Relaxed structures: Fm-3m LaSe(100) on P-4m2 InGaAs2(100) [zincblende (110)]

4 cells of LaSe(100) on 3 of InGaAs2(100), with [001] along [001]; the film is strained by +1.8% and −2.5% in the plane and +0.4% along its normal. The learned potential PET-MAD placed the film on the substrate, for up to three pairs of terminations. DFT then relaxed up to 6 Å on each side of the interface, with the rest of the substrate held and the rest of the film rigid, and the same atoms of each slab alone.

The interface (36 As, 18 Ga, 18 In, 16 La and 16 Se atoms), relaxed in r2SCAN+rVV10:
104
Lattice="0 5.929 0 -12.3861 0 0 0 0 50.4" pbc="T T F"
As -10.328 4.101 7.572
As -6.199 4.101 7.572
As -2.07 4.101 7.572
In -8.263 5.509 8.21
In -4.135 5.509 8.21
In -0.006 5.509 8.21
As -8.257 1.605 9.819
As -4.128 1.605 9.819
As 0 1.605 9.819
Ga -10.32 2.978 9.772
Ga -6.192 2.978 9.772
Ga -2.063 2.978 9.772
As -10.321 4.307 11.888
As -6.193 4.307 11.888
As -2.064 4.307 11.888
In -8.256 5.923 11.911
In -4.128 5.923 11.911
In 0.001 5.923 11.911
As -8.257 1.602 13.96
As -4.129 1.602 13.96
As 0 1.602 13.96
Ga -10.322 2.965 13.96
Ga -6.193 2.965 13.96
Ga -2.064 2.965 13.96
In -8.257 0 16.024
In -4.129 0 16.024
In 0 0 16.024
As -10.322 4.327 16.024
As -6.193 4.327 16.024
As -2.064 4.327 16.024
As -8.257 1.602 18.088
As -4.129 1.602 18.088
As 0 1.602 18.088
Ga -10.322 2.965 18.088
Ga -6.193 2.965 18.088
Ga -2.064 2.965 18.088
In -8.257 0 20.153
In -4.129 0 20.153
In 0 0 20.153
As -10.322 4.327 20.153
As -6.193 4.327 20.153
As -2.064 4.327 20.153
As -8.257 1.602 22.217
As -4.129 1.602 22.217
As 0 1.602 22.217
Ga -10.322 2.965 22.217
Ga -6.193 2.965 22.217
Ga -2.064 2.965 22.217
In -8.257 0 24.282
In -4.129 0 24.282
In 0 0 24.282
As -10.322 4.327 24.282
As -6.193 4.327 24.282
As -2.064 4.327 24.282
As -4.128 1.6 26.338
Ga -6.207 2.942 26.31
Ga -2.05 2.942 26.311
Ga -10.322 2.955 26.329
As -12.379 1.57 26.399
As -8.264 1.57 26.398
As -6.157 4.268 28.363
As -2.1 4.267 28.365
As -10.321 4.43 28.357
In -4.128 5.926 28.4
In -8.147 0.006 28.528
In -0.11 0.005 28.528
Ga -10.32 2.639 29.966
As -4.129 1.393 30.569
Ga -5.942 3.2 30.578
Ga -2.313 3.197 30.58
As -12.302 1.509 30.722
As -8.336 1.511 30.721
La -10.317 0.107 32.845
La -4.124 5.555 32.971
La -7.196 2.727 33.302
La -1.052 2.728 33.303
Se -10.317 3.021 33.615
Se -7.2 5.682 33.67
Se -1.048 5.683 33.671
Se -4.124 2.623 33.769
Se -10.316 5.789 36.405
Se -7.225 2.757 36.496
Se -1.021 2.757 36.496
Se -4.123 5.68 36.466
La -10.317 2.821 36.646
La -4.123 2.719 36.684
La -7.223 5.721 36.656
La -1.024 5.721 36.656
Se -10.318 2.767 39.613
Se -4.125 2.767 39.613
Se -7.222 5.731 39.613
Se -1.029 5.731 39.613
La -7.22 2.767 39.664
La -1.027 2.767 39.664
La -10.316 5.732 39.664
La -4.123 5.732 39.664
La -10.322 2.772 42.517
La -4.13 2.772 42.517
La -7.226 5.737 42.517
La -1.033 5.737 42.517
Se -7.225 2.772 42.824
Se -1.032 2.772 42.824
Se -10.321 5.737 42.824
Se -4.128 5.737 42.824

The strained slab of Fm-3m LaSe(100) alone (16 La and 16 Se atoms), relaxed in r2SCAN+rVV10:
32
Lattice="0 5.929 0 -12.3861 0 0 0 0 22.4" pbc="T T F"
Se -10.318 2.749 6.473
Se -4.125 2.749 6.473
Se -7.221 5.713 6.473
Se -1.028 5.713 6.473
La -7.221 2.749 6.799
La -1.028 2.749 6.799
La -10.318 5.713 6.799
La -4.125 5.713 6.799
La -10.316 2.747 9.616
La -4.123 2.747 9.616
La -7.22 5.711 9.616
La -1.027 5.711 9.616
Se -7.219 2.747 9.727
Se -1.026 2.747 9.727
Se -10.316 5.711 9.727
Se -4.123 5.711 9.727
Se -10.315 2.745 12.687
La -7.217 2.745 12.738
Se -4.122 2.745 12.687
La -1.024 2.745 12.738
La -10.313 5.71 12.738
Se -7.218 5.71 12.687
La -4.12 5.71 12.738
Se -1.025 5.71 12.687
La -10.319 2.751 15.59
La -4.126 2.751 15.59
La -7.223 5.715 15.59
La -1.03 5.715 15.59
Se -7.221 2.751 15.898
Se -1.028 2.751 15.898
Se -10.318 5.715 15.898
Se -4.125 5.715 15.898

The interface (36 As, 18 Ga, 18 In, 16 La and 16 Se atoms), relaxed in r2SCAN+rVV10:
104
Lattice="0 5.929 0 -12.3861 0 0 0 0 50.4" pbc="T T F"
As -8.261 1.472 7.514
As -4.133 1.472 7.514
As -0.004 1.472 7.514
Ga -10.325 2.571 8.283
Ga -6.197 2.571 8.283
Ga -2.068 2.571 8.283
In -8.256 0.029 9.749
In -4.128 0.029 9.749
In 0.001 0.029 9.749
As -10.323 4.346 9.944
As -6.194 4.346 9.944
As -2.065 4.346 9.944
As -12.384 1.565 11.92
As -8.255 1.565 11.92
As -4.127 1.565 11.92
Ga -10.32 2.944 11.985
Ga -6.191 2.944 11.985
Ga -2.063 2.944 11.985
In -8.257 0 14.021
In -4.129 0 14.021
In 0 0 14.021
As -10.322 4.327 14.021
As -6.193 4.327 14.021
As -2.064 4.327 14.021
As -8.257 1.602 16.085
As -4.129 1.602 16.085
As 0 1.602 16.085
Ga -10.322 2.965 16.085
Ga -6.193 2.965 16.085
Ga -2.064 2.965 16.085
In -8.257 0 18.15
In -4.129 0 18.15
In 0 0 18.15
As -10.322 4.327 18.15
As -6.193 4.327 18.15
As -2.064 4.327 18.15
As -8.257 1.602 20.214
As -4.129 1.602 20.214
As 0 1.602 20.214
Ga -10.322 2.965 20.214
Ga -6.193 2.965 20.214
Ga -2.064 2.965 20.214
In -8.257 0 22.278
In -4.129 0 22.278
In 0 0 22.278
As -10.322 4.327 22.278
As -6.193 4.327 22.278
As -2.064 4.327 22.278
As -8.257 1.602 24.343
As -4.129 1.602 24.343
As 0 1.602 24.343
Ga -10.322 2.965 24.343
Ga -6.193 2.965 24.343
Ga -2.064 2.965 24.343
As -10.294 4.316 26.429
As -6.222 4.316 26.429
As -2.065 4.34 26.355
In -12.363 5.895 26.372
In -4.153 5.895 26.372
In -8.258 0.053 26.467
As -4.09 1.549 28.417
As -0.04 1.549 28.417
Ga -2.065 2.969 28.386
Ga -10.451 2.991 28.526
Ga -6.065 2.992 28.526
As -8.258 1.742 28.598
In -8.259 5.572 30.101
As -2.066 4.061 30.525
In -3.822 0.219 30.662
In -0.308 0.217 30.663
As -10.409 4.258 30.668
As -6.107 4.259 30.668
La -8.257 2.811 32.62
La -2.064 2.321 33.026
La -11.366 5.401 33.436
La -5.147 5.401 33.436
Se -8.257 5.687 33.595
Se -11.307 2.441 33.737
Se -5.207 2.441 33.737
Se -2.064 5.296 33.834
Se -2.063 2.427 36.525
Se -8.256 2.515 36.529
Se -11.343 5.425 36.577
Se -5.169 5.425 36.577
La -11.347 2.46 36.721
La -5.166 2.46 36.721
La -2.063 5.394 36.746
La -8.256 5.479 36.703
Se -11.354 2.47 39.681
La -8.256 2.47 39.732
Se -5.161 2.47 39.681
La -2.063 2.47 39.732
La -11.353 5.435 39.732
Se -8.258 5.435 39.681
La -5.16 5.435 39.732
Se -2.065 5.435 39.681
La -11.359 2.475 42.585
La -5.166 2.475 42.585
La -8.262 5.44 42.585
La -2.069 5.44 42.585
Se -8.261 2.476 42.892
Se -2.068 2.476 42.892
Se -11.357 5.44 42.892
Se -5.164 5.44 42.892
